Relaxed structures from a DFT study of Re at the coincidence interface of Mo(110) with Ta-terminated WC-type TaN(0001)

They can include metastable forms and reference structures, such as a clean host or a free molecule. Learned potentials proposed many of the starting structures, and made any amorphous part.

A slab (Mo89N42ReTa56), relaxed in r2SCAN with the first 43 atoms held:
188
Lattice="0 7.7175 0 -13.6428 0 0 0 0 35.09" pbc="T T F"
N -2.921 0.584 13.675
N -5.828 1.098 13.682
N -8.746 1.564 13.696
N -11.68 2.104 13.707
N -0.978 2.755 13.675
N -3.889 3.339 13.678
N -6.8 3.826 13.684
N -9.723 4.302 13.704
N -12.662 4.89 13.697
N -1.952 5.534 13.675
N -4.857 6.083 13.681
N -7.773 6.551 13.688
N -10.701 7.053 13.709
N 0 7.683 13.682
Ta -1.297 1.133 15.141
Ta -12.984 3.204 15.148
Ta -2.275 3.939 15.149
Ta -0.32 6.031 15.143
Ta -11.999 0.39 15.154
Ta -4.219 1.757 15.163
Ta -7.124 2.152 15.162
Ta -10.029 2.562 15.171
Ta -5.192 4.478 15.163
Ta -8.088 4.849 15.164
Ta -11.01 5.319 15.166
Ta -3.247 6.723 15.158
Ta -6.16 7.177 15.162
Ta -9.056 7.554 15.168
Mo -5.319 0.777 17.499
Mo -13.533 0.854 17.535
Mo -8.064 0.914 17.482
Mo -10.793 0.975 17.549
Mo -6.231 3.389 17.485
Mo -0.805 3.413 17.541
Mo -8.98 3.528 17.492
Mo -4.416 5.9 17.528
Mo -7.147 6.01 17.481
Mo -9.89 6.125 17.516
Mo -2.626 0.784 17.587
Mo -3.522 3.332 17.566
Mo -11.696 3.512 17.573
Mo -12.614 6.034 17.56
Mo -1.721 5.962 17.573
Re -3.873 3.321 4.643
Ta -12.007 0.52 6.502
Ta -1.306 1.07 6.49
Ta -4.211 1.614 6.471
Ta -7.124 2.177 6.498
Ta -10.045 2.722 6.506
Ta -12.956 3.265 6.498
Ta -2.259 3.816 6.483
Ta -5.192 4.372 6.488
Ta -8.131 4.926 6.505
Ta -11.03 5.483 6.505
Ta -0.3 6.056 6.501
Ta -3.232 6.54 6.482
Ta -6.183 7.143 6.503
Ta -9.075 7.693 6.505
N -2.888 0.504 7.958
N -5.865 1.065 7.978
N -8.758 1.617 7.966
N -11.679 2.169 7.973
N -0.939 2.702 7.976
N -3.886 3.273 7.969
N -6.838 3.812 7.984
N -9.733 4.373 7.977
N -12.649 4.926 7.967
N -1.934 5.503 7.975
N -4.854 6.052 7.974
N -7.789 6.58 7.973
N -10.707 7.129 7.973
N -13.628 7.683 7.959
Ta -12.006 0.507 9.382
Ta -1.286 1.067 9.374
Ta -4.213 1.623 9.375
Ta -7.139 2.166 9.383
Ta -10.059 2.71 9.386
Ta -12.981 3.266 9.38
Ta -2.259 3.828 9.378
Ta -5.189 4.38 9.382
Ta -8.111 4.919 9.386
Ta -11.033 5.467 9.385
Ta -0.314 6.025 9.378
Ta -3.237 6.588 9.373
Ta -6.161 7.131 9.382
Ta -9.087 7.672 9.385
N -2.913 0.533 10.819
N -5.835 1.074 10.825
N -8.758 1.603 10.833
N -11.682 2.153 10.831
N -0.962 2.728 10.822
N -3.887 3.288 10.816
N -6.81 3.823 10.829
N -9.734 4.355 10.834
N -12.657 4.916 10.829
N -1.938 5.491 10.821
N -4.861 6.042 10.825
N -7.785 6.571 10.831
N -10.708 7.111 10.832
N -13.632 7.682 10.823
Ta -12.009 0.488 12.271
Ta -1.293 1.083 12.26
Ta -4.214 1.648 12.262
Ta -7.134 2.166 12.27
Ta -10.059 2.683 12.277
Ta -12.984 3.258 12.268
Ta -2.267 3.85 12.26
Ta -5.187 4.398 12.265
Ta -8.109 4.907 12.273
Ta -11.035 5.441 12.276
Ta -0.317 6.03 12.264
Ta -3.241 6.611 12.262
Ta -6.16 7.142 12.268
Ta -9.084 7.651 12.275
Mo -4.437 2.126 19.747
Mo -9.876 2.174 19.734
Mo -7.156 2.154 19.709
Mo -10.79 4.748 19.745
Mo -8.061 4.739 19.713
Mo -5.342 4.706 19.729
Mo -8.971 7.317 19.718
Mo -6.249 7.286 19.716
Mo -1.696 2.131 19.785
Mo -12.623 2.166 19.781
Mo -13.529 4.726 19.795
Mo -2.61 4.697 19.771
Mo -11.709 7.319 19.759
Mo -3.526 7.269 19.758
Mo -0.792 7.285 19.799
Mo -7.163 6.009 21.948
Mo -13.523 0.865 21.991
Mo -10.789 0.872 21.972
Mo -8.065 0.865 21.956
Mo -5.345 0.857 21.965
Mo -2.623 0.862 21.987
Mo -11.699 3.442 21.98
Mo -8.975 3.445 21.958
Mo -6.252 3.431 21.954
Mo -3.53 3.426 21.985
Mo -0.8 3.439 21.994
Mo -12.607 6.009 21.983
Mo -9.884 6.019 21.961
Mo -4.437 5.999 21.977
Mo -1.709 6.01 21.987
Mo -12.614 2.151 24.206
Mo -9.884 2.152 24.195
Mo -7.161 2.155 24.196
Mo -4.435 2.153 24.212
Mo -1.701 2.15 24.214
Mo -13.525 4.724 24.212
Mo -10.794 4.724 24.199
Mo -8.062 4.728 24.188
Mo -5.347 4.727 24.2
Mo -2.621 4.712 24.222
Mo -11.703 7.297 24.203
Mo -8.973 7.297 24.197
Mo -6.246 7.308 24.208
Mo -3.522 7.296 24.209
Mo -0.797 7.294 24.206
Mo -13.524 0.857 26.43
Mo -10.794 0.869 26.445
Mo -8.067 0.868 26.441
Mo -5.339 0.867 26.447
Mo -11.7 3.432 26.448
Mo -8.976 3.446 26.42
Mo -6.232 3.421 26.441
Mo -12.611 6.012 26.441
Mo -9.886 6.008 26.433
Mo -7.157 6.015 26.43
Mo -4.435 6.01 26.44
Mo -1.708 6.006 26.443
Mo -2.638 0.882 26.451
Mo -3.532 3.438 26.453
Mo -0.794 3.435 26.453
Mo -1.625 2.149 28.544
Mo -7.234 2.156 28.54
Mo -5.366 4.757 28.53
Mo -2.615 4.79 28.531
Mo -6.251 7.237 28.526
Mo -3.501 7.273 28.535
Mo -9.846 2.139 28.571
Mo -12.651 2.158 28.572
Mo -10.785 4.686 28.563
Mo -8.066 4.708 28.556
Mo -13.512 4.759 28.559
Mo -11.71 7.327 28.563
Mo -8.988 7.26 28.556
Mo -0.795 7.312 28.561
